Relaxed structures: Fm-3m CaF2(110) on Cmcm Sr2Ta2O7(010)

1 cell of CaF2(110) on 1 of Sr2Ta2O7(010), with [1-10] along [100]; the film is strained by +4.8% and +3.1% in the plane and −3.4% along its normal. The learned potential PET-MAD placed the film on the substrate, for up to three pairs of terminations. DFT then relaxed up to 6 Å on each side of the interface, with the rest of the substrate held and the rest of the film rigid, and the same atoms of each slab alone.

The interface (10 Ca, 20 F, 28 O, 8 Sr and 8 Ta atoms), relaxed in r2SCAN+rVV10:
74
Lattice="3.9549 0 0 0 5.6893 0 0 0 57.6" pbc="T T F"
O 1.979 2.858 6.991
O 1.978 5.657 7.003
Sr 0 4.257 7.496
Ta 1.979 1.418 8.11
O 0 1.422 8.473
O 1.977 0.03 9.84
O 1.975 2.824 9.831
Sr 0.005 1.424 11.076
Ta 1.982 4.268 11.064
O 0 4.267 11.272
O 1.977 0 12.554
O 1.977 2.845 12.554
O 0 1.422 13.835
Sr 0 4.267 14.009
Ta 1.977 1.422 14.05
O 1.977 2.893 15.259
O 1.977 5.641 15.259
O 0 4.267 16.618
Ta 1.977 4.267 16.904
O 1.977 2.907 18.176
O 1.977 5.627 18.176
Sr 0 1.422 18.342
Sr 1.977 4.267 20.358
O 0 0.062 20.524
O 0 2.783 20.524
Ta 0 1.422 21.796
O 1.977 1.422 22.082
O 0 0.048 23.441
O 0 2.796 23.441
Ta 0 4.267 24.649
Sr 1.977 1.422 24.691
O 1.977 4.267 24.865
O 0 0 26.146
O 0 2.845 26.146
O 1.978 1.423 27.43
Ta 0.001 1.424 27.644
Sr 1.979 4.269 27.601
O 0 2.889 28.853
O 0 5.644 28.85
O 1.978 4.268 30.21
Ta 0.003 4.271 30.503
O 0.001 2.918 31.772
O 0.001 5.627 31.768
Sr 1.979 1.429 31.873
Ca 0 4.275 33.842
F 1.978 2.889 33.862
F 1.978 5.66 33.861
F 0.001 0.035 35.703
Ca 1.979 1.431 35.708
F 0.001 2.832 35.703
F 1.978 2.877 37.561
Ca 0.001 4.277 37.559
F 1.978 5.677 37.561
F 0.001 0.034 39.416
Ca 1.978 1.433 39.416
F 0.001 2.833 39.416
F 1.978 2.879 41.27
Ca 0 4.278 41.27
F 1.978 5.678 41.271
F 0.001 0.034 43.124
Ca 1.978 1.433 43.125
F 0.001 2.833 43.125
F 1.978 2.879 44.978
Ca 0 4.278 44.978
F 1.978 5.678 44.979
F 3.954 0.032 46.842
Ca 1.976 1.433 46.799
F 3.954 2.835 46.841
F 1.983 2.888 48.662
F 1.983 5.67 48.663
Ca 0.002 4.278 48.787
Ca 1.978 1.434 50.367
F 0.001 0.127 50.563
F 0.002 2.74 50.556

The strained slab of Fm-3m CaF2(110) alone (10 Ca and 20 F atoms), relaxed in r2SCAN+rVV10:
30
Lattice="3.9549 0 0 0 5.6893 0 0 0 30.24" pbc="T T F"
F 1.98 2.978 6.778
F 1.98 5.587 6.779
Ca 0.002 4.282 6.946
Ca 1.979 1.438 8.535
F 0.002 0.046 8.651
F 0.002 2.83 8.651
F 1.979 2.88 10.475
Ca 0.001 4.282 10.514
F 1.979 5.684 10.475
F 0.001 0.038 12.337
Ca 1.978 1.437 12.338
F 0.001 2.837 12.338
F 1.979 2.882 14.191
Ca 0.001 4.282 14.192
F 1.979 5.681 14.192
F 0.001 0.038 16.045
Ca 1.978 1.437 16.046
F 0.001 2.837 16.046
F 1.979 2.882 17.899
Ca 0.001 4.282 17.9
F 1.979 5.681 17.9
Ca 1.976 1.437 19.72
F 0 0.035 19.763
F 3.954 2.839 19.763
F 1.984 2.891 21.583
F 1.983 5.674 21.584
Ca 0.003 4.282 21.708
Ca 1.978 1.437 23.288
F 0.002 0.131 23.485
F 0.002 2.744 23.477
